Relaxed structures from a DFT study of Cr on B's site in BN (F-43m)

They can include metastable forms and reference structures, such as a clean host or a free molecule. Learned potentials proposed many of the starting structures, and made any amorphous part.

A periodic cell (B127CrN128, charge +1, net moment 2 μB), relaxed in r2SCAN:
256
Lattice="-7.2192 7.2192 7.2192 7.2192 -7.2192 7.2192 7.2192 7.2192 -7.2192" pbc="T T T"
B 7.22 5.368 -5.368
B 5.367 7.222 -5.368
N 4.51 4.511 -4.511
N 8.124 4.487 -4.487
N 6.315 6.316 -4.506
N 4.486 8.125 -4.487
B 3.609 3.61 -3.609
B 7.217 3.595 -3.595
B 5.408 5.409 -3.6
B 3.594 7.218 -3.595
N 4.516 2.709 -2.709
N 8.119 2.701 -2.701
N 2.708 4.517 -2.709
N 6.315 4.51 -2.704
N 4.509 6.316 -2.704
N 2.7 8.12 -2.701
B 3.625 1.811 -1.811
B 7.218 1.801 -1.801
B 10.818 1.81 -1.81
B 1.81 3.626 -1.811
B 5.416 3.611 -1.802
B 9.02 3.608 -1.802
B 3.61 5.417 -1.802
B 7.217 5.414 -1.801
B 1.8 7.219 -1.801
B 5.413 7.218 -1.801
B 3.607 9.021 -1.802
B 1.809 10.819 -1.81
N 1.02 1.021 -1.021
N 4.513 0.903 -0.903
N 8.12 0.901 -0.901
N 11.725 0.903 -0.903
N 2.731 2.732 -0.905
N 6.316 2.707 -0.901
N 9.922 2.709 -0.902
N 0.902 4.514 -0.903
N 4.517 4.518 -0.901
N 8.119 4.512 -0.902
N 2.706 6.317 -0.901
N 6.317 6.318 -0.901
N 0.9 8.121 -0.901
N 4.511 8.12 -0.902
N 2.708 9.923 -0.902
N 0.902 11.726 -0.903
Cr -0.001 0 0.001
B 3.619 0 0
B 7.218 0 0
B 10.817 0 0
B 5.417 1.805 0.001
B 9.019 1.805 0
B 1.85 1.851 -0.002
B -0.001 3.62 0
B 3.623 3.624 0.002
B 7.218 3.61 0
B 1.804 5.418 0.001
B 5.417 5.418 0.001
B -0.001 7.219 0
B 3.608 7.219 0
B 1.804 9.02 0
B -0.001 10.818 0
N 4.513 -0.903 0.904
N 8.12 -0.901 0.902
N 11.725 -0.903 0.904
N 2.712 0.903 0.904
N 6.316 0.901 0.902
N 9.923 0.903 0.904
N 0.902 2.713 0.904
N 4.514 2.709 0.903
N 8.12 2.707 0.902
N -0.904 4.514 0.904
N 2.708 4.515 0.903
N 6.317 4.512 0.903
N 0.9 6.317 0.902
N 4.511 6.318 0.903
N -0.902 8.121 0.902
N 2.706 8.121 0.902
N 0.902 9.924 0.904
N -0.904 11.726 0.904
N 1.02 -1.021 1.022
N -1.022 1.021 1.021
B 3.625 -1.811 1.811
B 7.218 -1.801 1.802
B 10.818 -1.81 1.811
B 5.417 0.001 1.806
B 9.019 -0.001 1.806
B 3.618 1.81 1.811
B 7.218 1.801 1.802
B 10.811 1.811 1.811
B -1.812 3.626 1.811
B 1.809 3.619 1.811
B 5.416 3.608 1.802
B 9.02 3.611 1.802
B 0 5.418 1.806
B 3.607 5.417 1.802
B 7.219 5.414 1.802
B -1.803 7.219 1.802
B 1.8 7.22 1.802
B 5.413 7.22 1.802
B -0.002 9.02 1.806
B 3.61 9.021 1.802
B -1.811 10.819 1.811
B 1.81 10.813 1.811
B 1.85 -0.002 1.852
B -0.003 1.851 1.852
N 4.516 -2.709 2.71
N 8.119 -2.701 2.701
N 2.731 -0.906 2.732
N 6.316 -0.901 2.707
N 9.922 -0.903 2.709
N 0.902 0.903 2.713
N 4.514 0.903 2.709
N 8.12 0.901 2.707
N -0.907 2.732 2.732
N 2.707 2.708 2.709
N 6.317 2.701 2.701
N 9.921 2.709 2.71
N -2.71 4.517 2.71
N 0.902 4.515 2.709
N 4.509 4.51 2.703
N 8.121 4.51 2.704
N -0.902 6.317 2.707
N 2.7 6.318 2.701
N 6.315 6.316 2.705
N -2.702 8.12 2.701
N 0.9 8.121 2.707
N 4.509 8.122 2.704
N -0.904 9.923 2.709
N 2.708 9.922 2.71
B 3.609 -3.61 3.61
B 7.217 -3.595 3.595
B 1.81 -1.811 3.626
B 5.416 -1.802 3.611
B 9.02 -1.802 3.609
B -0.001 0 3.621
B 3.623 0.001 3.625
B 7.218 0 3.61
B -1.812 1.811 3.626
B 1.809 1.81 3.619
B 5.416 1.802 3.609
B 9.02 1.802 3.611
B -3.611 3.61 3.61
B 0 3.624 3.625
B 3.608 3.609 3.61
B 7.219 3.595 3.595
B -1.803 5.417 3.611
B 1.801 5.417 3.609
B 5.407 5.408 3.594
B -3.596 7.218 3.595
B -0.001 7.219 3.61
B 3.594 7.22 3.595
B -1.803 9.021 3.609
B 1.801 9.021 3.611
N 4.51 -4.511 4.511
N 8.124 -4.487 4.487
N 2.708 -2.709 4.517
N 6.315 -2.704 4.511
N 0.902 -0.903 4.514
N 4.517 -0.901 4.519
N 8.119 -0.902 4.513
N -0.904 0.903 4.514
N 2.708 0.903 4.516
N 6.317 0.902 4.513
N -2.71 2.709 4.517
N 0.902 2.709 4.516
N 4.509 2.702 4.51
N 8.121 2.704 4.511
N -4.512 4.511 4.511
N -0.902 4.518 4.519
N 2.701 4.51 4.51
N 6.313 4.487 4.487
N -2.705 6.316 4.511
N 0.901 6.318 4.513
N 4.486 6.314 4.487
N -4.488 8.125 4.487
N -0.903 8.12 4.513
N 2.703 8.122 4.511
B 7.22 -5.368 5.368
B 5.408 -3.6 5.409
B 3.61 -1.802 5.417
B 7.217 -1.801 5.414
B 1.804 0.001 5.418
B 5.417 0 5.418
B 0 1.805 5.418
B 3.607 1.802 5.418
B 7.219 1.801 5.414
B -1.803 3.611 5.417
B 1.801 3.608 5.418
B 5.407 3.593 5.409
B -3.601 5.409 5.409
B -0.001 5.418 5.418
B 3.592 5.408 5.409
B 7.216 5.368 5.368
B -5.369 7.222 5.368
B -1.802 7.218 5.414
B 1.8 7.22 5.414
B 5.367 7.217 5.368
N 6.197 6.198 6.199
N 6.315 -4.507 6.316
N 4.509 -2.704 6.317
N 2.706 -0.901 6.317
N 6.317 -0.902 6.318
N 0.9 0.901 6.318
N 4.511 0.902 6.318
N -0.902 2.707 6.317
N 2.7 2.701 6.318
N 6.315 2.705 6.316
N -2.705 4.51 6.317
N 0.901 4.512 6.318
N 4.486 4.487 6.314
N -4.508 6.316 6.316
N -0.903 6.318 6.318
N 2.704 6.316 6.316
B 5.367 -5.368 7.222
B 3.594 -3.595 7.218
B 1.8 -1.801 7.219
B 5.413 -1.801 7.219
B -0.001 0 7.22
B 3.608 0 7.22
B -1.803 1.801 7.219
B 1.8 1.801 7.22
B 5.413 1.801 7.22
B -3.596 3.595 7.218
B -0.001 3.61 7.22
B 3.594 3.595 7.221
B -5.369 5.368 7.222
B -1.802 5.414 7.219
B 1.8 5.414 7.22
B 5.367 5.368 7.217
N 4.486 -4.487 8.125
N 2.7 -2.701 8.121
N 0.9 -0.901 8.121
N 4.511 -0.902 8.121
N -0.902 0.901 8.121
N 2.706 0.901 8.122
N -2.702 2.701 8.121
N 0.9 2.707 8.122
N 4.509 2.704 8.122
N -4.488 4.487 8.125
N -0.903 4.512 8.121
N 2.703 4.51 8.122
B 3.607 -1.802 9.022
B 1.804 -0.001 9.021
B -0.002 1.805 9.021
B 3.61 1.802 9.022
B -1.803 3.608 9.022
B 1.801 3.611 9.022
N 2.708 -0.903 9.923
N 0.902 0.903 9.925
N -0.904 2.709 9.923
N 2.708 2.709 9.922
B 1.809 -1.81 10.82
B -0.001 0 10.819
B -1.811 1.81 10.82
B 1.81 1.811 10.813
N 0.902 -0.903 11.726
N -0.904 0.903 11.726

A periodic cell (B127CrN128, net moment 3 μB), relaxed in r2SCAN:
256
Lattice="-7.2192 7.2192 7.2192 7.2192 -7.2192 7.2192 7.2192 7.2192 -7.2192" pbc="T T T"
N 6.316 6.317 -4.51
B 3.615 3.616 -3.614
B 7.222 3.599 -3.599
B 5.415 5.416 -3.609
B 3.598 7.223 -3.599
N 4.524 2.716 -2.713
N 8.121 2.701 -2.7
N 2.715 4.525 -2.713
N 6.32 4.513 -2.706
N 4.512 6.321 -2.706
N 2.7 8.122 -2.7
B 3.632 1.823 -1.812
B 7.22 1.803 -1.801
B 10.824 1.803 -1.803
B 1.822 3.633 -1.812
B 5.422 3.617 -1.805
B 9.023 3.607 -1.801
B 3.616 5.423 -1.805
B 7.22 5.416 -1.804
B 1.802 7.221 -1.801
B 5.415 7.221 -1.804
B 3.606 9.024 -1.801
B 1.802 10.825 -1.803
N 1.092 1.093 -1.033
N 4.517 0.907 -0.904
N 8.12 0.901 -0.9
N 6.319 2.709 -0.901
N 9.923 2.708 -0.9
N 2.759 2.76 -0.905
N 0.906 4.518 -0.904
N 4.528 4.529 -0.902
N 8.121 4.513 -0.901
N 2.708 6.32 -0.901
N 6.32 6.321 -0.902
N 0.9 8.121 -0.9
N 4.512 8.122 -0.901
N 2.706 9.924 -0.9
B 3.616 0.005 0.003
B 7.218 0 0
B 5.417 1.808 0
B 9.021 1.805 0.002
B 1.862 1.863 -0.015
B 0.004 3.617 0.003
B 3.633 3.634 -0.003
B 7.22 3.611 0.001
B 1.806 5.419 0
B 5.421 5.422 0
B -0.001 7.219 0
B 3.61 7.221 0.001
B 1.804 9.022 0.002
N 4.515 -0.904 0.905
N 8.119 -0.901 0.901
N 2.72 0.908 0.902
N 6.317 0.901 0.901
N 9.921 0.904 0.905
N 0.907 2.721 0.902
N 4.519 2.712 0.902
N 8.12 2.708 0.903
N -0.905 4.516 0.905
N 2.71 4.52 0.902
N 6.319 4.514 0.904
N 0.9 6.318 0.901
N 4.513 6.32 0.904
N -0.902 8.12 0.901
N 2.707 8.121 0.903
N 0.903 9.922 0.905
N 1.015 -1.016 1.018
N -1.017 1.016 1.018
B 3.622 -1.811 1.813
B 7.218 -1.801 1.802
B 10.821 -1.806 1.805
B 1.834 -0.012 1.83
B 5.416 -0.001 1.806
B 9.021 0.001 1.806
B 12.602 0.012 1.83
B -0.013 1.835 1.83
B 3.615 1.806 1.805
B 7.218 1.801 1.802
B 10.814 1.811 1.813
B -1.812 3.623 1.813
B 1.805 3.616 1.805
B 5.415 3.607 1.801
B 9.019 3.613 1.807
B -0.002 5.417 1.806
B 3.606 5.416 1.801
B 7.218 5.415 1.806
B -1.802 7.22 1.802
B 1.8 7.219 1.802
B 5.414 7.219 1.806
B -0.001 9.022 1.806
B 3.612 9.021 1.807
B 1.81 10.816 1.813
B 0.011 12.604 1.83
N 4.518 -2.712 2.713
N 8.12 -2.697 2.699
N 11.731 -2.706 2.705
N 2.732 -0.906 2.732
N 6.317 -0.902 2.708
N 9.921 -0.9 2.709
N 0.901 0.902 2.709
N 4.515 0.9 2.709
N 8.12 0.902 2.708
N 11.704 0.906 2.732
N -0.908 2.734 2.732
N 2.705 2.706 2.705
N 6.316 2.697 2.699
N 9.919 2.712 2.712
N -2.713 4.519 2.713
N 0.899 4.516 2.709
N 4.505 4.506 2.699
N 8.119 4.513 2.709
N -0.903 6.318 2.708
N 2.696 6.317 2.699
N 6.314 6.315 2.709
N -2.698 8.121 2.699
N 0.901 8.121 2.708
N 4.511 8.12 2.709
N -0.901 9.923 2.709
N 2.711 9.92 2.712
N 0.905 11.705 2.732
B 3.612 -3.613 3.614
B 7.223 -3.592 3.596
B 1.811 -1.812 3.621
B 5.417 -1.804 3.613
B 9.024 -1.798 3.607
B -0.001 0 3.61
B 3.619 -0.003 3.62
B 7.218 0 3.61
B -1.813 1.812 3.621
B 1.802 1.803 3.61
B 5.413 1.798 3.607
B 9.019 1.804 3.613
B -3.614 3.613 3.614
B -0.005 3.62 3.62
B 3.602 3.603 3.605
B 7.213 3.592 3.596
B -1.805 5.418 3.613
B 1.797 5.414 3.607
B 5.401 5.402 3.593
B -3.594 7.224 3.596
B -0.001 7.219 3.61
B 3.591 7.215 3.596
B -1.799 9.025 3.607
B 1.803 9.02 3.613
N 4.513 -4.515 4.517
N 8.131 -4.473 4.478
N 2.71 -2.711 4.519
N 6.318 -2.704 4.512
N 0.903 -0.904 4.513
N 4.517 -0.903 4.519
N 8.12 -0.901 4.513
N -0.905 0.904 4.513
N 2.705 0.898 4.513
N 6.316 0.901 4.513
N -2.713 2.711 4.519
N 0.897 2.706 4.513
N 4.502 2.694 4.506
N 8.119 2.704 4.512
N -4.516 4.515 4.517
N -0.904 4.519 4.519
N 2.693 4.503 4.506
N 6.305 4.472 4.477
N -2.705 6.319 4.512
N 0.899 6.317 4.513
N 4.471 6.306 4.477
N -4.474 8.133 4.478
N -0.902 8.121 4.513
N 2.702 8.12 4.512
B 7.255 -5.36 5.382
B 5.415 -3.606 5.416
B 3.611 -1.805 5.418
B 7.22 -1.802 5.415
B 1.802 -0.002 5.415
B 5.415 -0.002 5.418
B -0.003 1.804 5.415
B 3.601 1.796 5.414
B 7.216 1.802 5.415
B -1.806 3.612 5.418
B 1.795 3.602 5.414
B 5.395 3.586 5.407
B -3.607 5.416 5.416
B -0.003 5.417 5.418
B 3.585 5.396 5.407
B 7.181 5.36 5.382
B -1.803 7.221 5.415
B 1.801 7.218 5.415
B 5.359 7.182 5.382
B -5.361 7.256 5.382
N 6.124 6.126 6.185
N 6.322 -4.505 6.32
N 4.51 -2.705 6.319
N 2.705 -0.903 6.318
N 6.317 -0.902 6.319
N 0.897 0.898 6.317
N 4.509 0.899 6.318
N -0.904 2.706 6.318
N 2.689 2.69 6.317
N 6.311 2.701 6.315
N -2.706 4.512 6.319
N 0.898 4.51 6.318
N 4.458 4.459 6.314
N 8.114 4.505 6.32
N -4.506 6.323 6.32
N -0.903 6.318 6.319
N 2.7 6.312 6.315
N 4.504 8.115 6.32
Cr 7.217 7.219 7.116
B 5.381 -5.382 7.239
B 3.597 -3.598 7.223
B 1.8 -1.802 7.221
B 5.413 -1.803 7.221
B -0.001 0 7.22
B 3.607 -0.001 7.22
B -1.803 1.802 7.221
B 1.796 1.797 7.219
B 5.411 1.801 7.219
B -3.599 3.598 7.223
B -0.003 3.608 7.22
B 3.584 3.585 7.216
B 7.213 3.602 7.222
B -5.383 5.382 7.239
B -1.804 5.414 7.221
B 1.8 5.412 7.219
B 5.355 5.356 7.204
B 3.601 7.214 7.222
N 4.485 -4.486 8.127
N 2.699 -2.7 8.123
N 0.9 -0.901 8.124
N 4.51 -0.902 8.123
N -0.902 0.901 8.124
N 2.704 0.899 8.123
N -2.701 2.7 8.123
N 0.898 2.705 8.123
N 4.506 2.7 8.121
N -4.487 4.486 8.127
N -0.903 4.511 8.123
N 2.698 4.508 8.121
N 6.31 4.498 8.121
N 4.497 6.311 8.121
B 3.605 -1.801 9.026
B 1.803 0 9.026
B -0.001 1.804 9.026
B 3.611 1.803 9.02
B -1.802 3.606 9.026
B 1.802 3.612 9.02
B 5.412 3.603 9.024
N 2.705 -0.901 9.929
N 0.903 0.904 9.928
N -0.902 2.707 9.929
N 2.712 2.713 9.918
B 1.802 -1.804 10.834
B -0.001 0 10.833
B -1.805 1.804 10.834
B 1.816 1.817 10.813
N 0.894 -0.895 11.743
N -0.896 0.895 11.743

A periodic cell (B127CrN128, charge -1, net moment 4 μB), relaxed in r2SCAN:
256
Lattice="-7.2192 7.2192 7.2192 7.2192 -7.2192 7.2192 7.2192 7.2192 -7.2192" pbc="T T T"
N 6.137 8.258 -6.137
B 7.254 5.399 -5.38
B 5.374 7.244 -5.375
N 4.515 4.518 -4.516
N 8.131 4.476 -4.473
N 6.317 6.319 -4.497
N 4.461 8.127 -4.462
B 3.617 3.618 -3.618
B 7.226 3.598 -3.596
B 5.418 5.419 -3.608
B 3.589 7.226 -3.589
B 5.397 9.033 -3.591
B 3.6 10.837 -3.601
N 4.524 2.716 -2.716
N 8.122 2.697 -2.696
N 11.735 2.701 -2.702
N 2.714 4.522 -2.714
N 6.32 4.512 -2.703
N 4.509 6.32 -2.701
N 2.69 8.124 -2.691
N 6.311 8.125 -2.7
N 4.501 9.935 -2.693
B 7.22 1.801 -1.801
B 10.827 1.8 -1.799
B 1.816 3.622 -1.816
B 5.42 3.615 -1.807
B 9.025 3.605 -1.797
B 3.613 5.42 -1.806
B 7.221 5.415 -1.803
B 1.797 7.221 -1.798
B 5.412 7.221 -1.803
B 3.6 9.028 -1.796
B 1.797 10.838 -1.797
N 4.518 0.906 -0.907
N 8.119 0.9 -0.9
N 11.716 0.9 -0.9
N 2.745 2.743 -0.912
N 6.318 2.707 -0.902
N 9.921 2.708 -0.898
N 0.904 4.512 -0.905
N 4.522 4.522 -0.903
N 8.121 4.512 -0.9
N 2.704 6.317 -0.901
N 6.318 6.319 -0.901
N 0.898 8.123 -0.898
N 4.509 8.122 -0.899
N 2.704 9.928 -0.897
N 0.895 11.737 -0.896
Cr -0.002 0.001 0
B 3.613 0 0
B 7.218 0 0
B 10.823 0 0.001
B 1.838 1.821 -0.036
B 5.414 1.805 -0.002
B 9.022 1.805 0.003
B 12.598 1.821 0.037
B -0.001 3.601 0.001
B 3.622 3.621 -0.008
B 7.218 3.61 0
B 10.814 3.621 0.009
B 1.802 5.411 -0.002
B 5.417 5.418 -0.002
B -0.001 7.219 0
B 3.606 7.219 0
B 1.802 9.027 0.003
B 5.416 9.02 0.003
B -0.001 10.838 0
N 4.518 -0.906 0.908
N 8.119 -0.9 0.901
N 11.715 -0.9 0.901
N 2.721 0.9 0.901
N 6.317 0.9 0.901
N 9.918 0.906 0.908
N 0.895 2.701 0.897
N 4.515 2.708 0.899
N 8.118 2.707 0.903
N 11.691 2.743 0.913
N -0.906 4.512 0.906
N 2.704 4.511 0.898
N 6.316 4.512 0.901
N 9.915 4.522 0.904
N 0.898 6.316 0.899
N 4.509 6.316 0.9
N -0.9 8.123 0.899
N 2.704 8.121 0.902
N 6.317 8.119 0.902
N 0.904 9.926 0.906
N -0.898 11.737 0.897
N 1.08 -1.038 1.081
B 3.626 -1.814 1.821
B 7.22 -1.801 1.802
B 10.827 -1.8 1.8
B 1.843 -0.024 1.844
B 5.415 -0.002 1.807
B 9.021 0.002 1.807
B -0.038 1.821 1.839
B 3.609 1.8 1.8
B 7.216 1.801 1.802
B 10.81 1.814 1.821
B -1.818 3.622 1.817
B 1.797 3.6 1.798
B 5.411 3.605 1.798
B 9.016 3.615 1.808
B -0.004 5.411 1.804
B 3.6 5.41 1.797
B 7.215 5.415 1.804
B -1.799 7.221 1.799
B 1.797 7.217 1.799
B 5.412 7.217 1.804
B 0.001 9.027 1.804
B 3.613 9.019 1.807
B -1.799 10.838 1.798
B 1.815 10.817 1.817
N 4.524 -2.716 2.717
N 8.122 -2.697 2.697
N 6.318 -0.903 2.71
N 9.92 -0.899 2.71
N 0.9 0.9 2.722
N 4.516 0.899 2.71
N 8.118 0.903 2.71
N -0.914 2.743 2.747
N 2.702 2.701 2.703
N 6.314 2.697 2.697
N 9.912 2.715 2.717
N -2.716 4.522 2.715
N 0.896 4.511 2.706
N 4.501 4.504 2.694
N 8.116 4.511 2.704
N -0.903 6.317 2.706
N 2.69 6.315 2.692
N 6.311 6.314 2.701
N -2.692 8.124 2.692
N 0.9 8.121 2.706
N 4.509 8.119 2.702
N -0.899 9.928 2.706
N 2.714 9.916 2.715
N 2.755 -0.908 2.757
B 3.617 -3.618 3.619
B 7.226 -3.598 3.597
B 1.819 -1.814 3.628
B 5.421 -1.809 3.618
B 9.024 -1.8 3.606
B -0.001 0 3.614
B 3.628 -0.007 3.63
B 7.218 0 3.612
B 1.798 1.8 3.611
B 5.412 1.799 3.606
B 9.015 1.809 3.618
B -0.009 3.621 3.623
B 3.6 3.602 3.601
B 7.21 3.598 3.597
B -1.807 5.42 3.614
B 1.795 5.41 3.602
B 5.397 5.405 3.592
B 9.018 5.419 3.609
B -3.591 7.226 3.59
B -0.001 7.219 3.608
B 3.588 7.212 3.59
B -1.798 9.028 3.602
B 1.805 9.019 3.614
N 2.716 -2.716 4.526
N 6.321 -2.709 4.514
N 0.906 -0.906 4.519
N 4.527 -0.904 4.528
N 8.119 -0.902 4.514
N 2.708 0.899 4.518
N 6.317 0.902 4.514
N 0.897 2.708 4.517
N 4.503 2.697 4.505
N 8.115 2.708 4.514
N -4.518 4.518 4.517
N -0.905 4.522 4.523
N 2.693 4.504 4.503
N 6.305 4.476 4.473
N -2.703 6.32 4.51
N 0.899 6.316 4.51
N 4.461 6.311 4.463
N -4.464 8.127 4.463
N -0.901 8.122 4.51
N 2.701 8.119 4.51
N 6.317 8.119 4.498
B 5.42 -3.619 5.422
B 3.617 -1.809 5.423
B 7.221 -1.808 5.417
B 1.805 -0.002 5.416
B 5.42 -0.002 5.421
B -0.004 1.805 5.416
B 3.604 1.799 5.414
B 7.216 1.808 5.417
B -1.808 3.615 5.422
B 1.797 3.605 5.412
B 5.401 3.597 5.403
B -3.61 5.419 5.42
B -0.003 5.418 5.418
B 3.591 5.405 5.399
B 7.181 5.398 5.381
B -5.376 7.244 5.375
B -1.805 7.221 5.413
B 1.802 7.217 5.413
B 5.374 7.194 5.375
B -3.593 9.033 5.399
N 6.136 6.179 6.138
N -6.138 8.258 6.138
N 6.322 -4.518 6.323
N 4.513 -2.709 6.322
N 2.708 -0.903 6.32
N 6.319 -0.903 6.321
N 0.899 0.9 6.318
N 4.513 0.902 6.318
N -0.904 2.707 6.319
N 2.695 2.697 6.316
N 6.313 2.707 6.314
N -2.704 4.512 6.321
N 0.899 4.512 6.317
N 4.471 4.476 6.307
N -4.499 6.319 6.319
N -0.903 6.319 6.319
N 2.699 6.314 6.313
B 1.8 -1.801 7.222
B 5.415 -1.808 7.222
B -0.001 0 7.22
B 3.611 0 7.22
B 1.8 1.801 7.217
B 5.415 1.808 7.217
B -3.597 3.598 7.228
B -0.001 3.61 7.22
B 3.595 3.598 7.211
B -1.805 5.415 7.222
B 1.803 5.415 7.217
B 5.379 5.398 7.183
B -5.382 5.399 7.256
N 0.899 -0.9 8.121
N 4.513 -0.902 8.121
N 2.708 0.903 8.119
N -2.698 2.697 8.123
N 0.901 2.707 8.12
N 4.513 2.708 8.117
N -4.474 4.476 8.132
N -0.901 4.512 8.122
N 2.702 4.511 8.118
B 3.604 -1.8 9.026
B 1.805 0.002 9.023
B 0.002 1.805 9.023
B 3.617 1.809 9.016
B -1.799 3.605 9.027
B 1.806 3.615 9.018
N 2.708 -0.899 9.921
N 0.906 0.906 9.92
N -0.9 2.708 9.923
N 2.716 2.715 9.913
B -0.001 0 10.825
B -1.801 1.8 10.828
B 1.82 1.814 10.812
N 0.899 -0.9 11.717
N 0.912 2.743 11.693
B 0.036 1.821 12.6
